Relaxed point defects in Mg3InN (Pm-3m)

Each is one defect in a periodic cell, named by the atoms that it adds and removes. Nearby atoms may have rearranged, and its site needn't be the most stable one. Unless it was free, the lattice is the bulk crystal's, which may come from another functional.

One Mg vacancy (In10Mg29N10), relaxed in r2SCAN:
49
Lattice="8.7195 -4.3598 0 4.3598 8.7195 0 0 4.3598 8.7195" pbc="T T T"
In 8.719 -4.317 0.033
In 8.726 -0.046 0.035
Mg 6.554 2.162 0.002
Mg 10.898 2.18 0.011
Mg 6.572 -2.192 0.062
Mg 2.149 2.188 0.061
Mg 6.595 -0.076 2.179
Mg 2.125 0.076 2.18
N 2.401 2.189 2.181
Mg 4.455 2.156 2.181
N 6.572 2.162 2.179
Mg 8.733 2.172 2.18
N 10.899 2.18 2.18
Mg 2.155 4.304 2.181
Mg 6.54 4.36 2.18
Mg 10.924 4.415 2.179
Mg 4.347 6.547 2.18
N 10.678 6.53 2.179
N 6.508 6.558 2.181
Mg 8.624 6.563 2.179
In 8.72 -0.042 4.327
Mg 2.148 2.192 4.298
Mg 10.901 2.18 4.349
Mg 10.93 6.532 4.298
In 4.354 8.765 4.324
Mg 6.553 2.157 4.361
In 4.378 4.366 4.37
In 8.705 4.351 4.369
Mg 6.525 6.558 4.358
In 8.721 8.719 4.371
N 2.177 2.186 6.529
Mg 4.36 2.18 6.54
Mg 2.175 4.363 6.528
Mg 10.899 4.36 6.54
N 2.186 6.539 6.539
N 6.54 6.54 6.54
Mg 8.723 6.534 6.525
N 10.893 6.54 6.54
Mg 6.533 8.73 6.527
Mg 4.355 10.907 6.521
N 6.542 2.173 6.55
Mg 8.725 2.172 6.558
Mg 6.547 4.349 6.552
Mg 4.356 6.545 6.554
Mg 10.904 8.716 6.551
In 4.358 4.361 8.708
In 4.374 8.729 8.711
In 8.702 8.714 8.709
Mg 6.527 10.922 8.718
